Relaxed point defects in ScCoGa5 (P4/mmm)

Each is one defect in a periodic cell, named by the atoms that it adds and removes. Nearby atoms may have rearranged, and its site needn't be the most stable one. Unless it was free, the lattice is the bulk crystal's, which may come from another functional.

One interstitial H atom (Co2Ga10HSc2), relaxed in r2SCAN with the lattice free:
15
Lattice="4.0462 -4.0464 0 -8.2449 -0.1522 0 20.6123 0.3805 -6.5911" pbc="T T T"
Sc 16.464 0.234 -6.578
Ga 18.505 -1.807 -6.505
Ga 12.396 -1.864 -4.637
Ga 16.424 -1.828 -4.584
Ga 10.281 0.121 -4.584
Ga 14.363 0.103 -4.637
Co 12.196 -3.895 -3.298
H 11.139 -2.838 -3.298
Co 4.099 0.003 -3.298
Ga 4.151 -2.016 -1.958
Ga 8.179 -1.98 -2.011
Ga 2.036 -0.031 -2.011
Ga 6.118 -0.049 -1.958
Ga 2.015 -2.112 -0.09
Sc -0.026 -0.071 -0.017
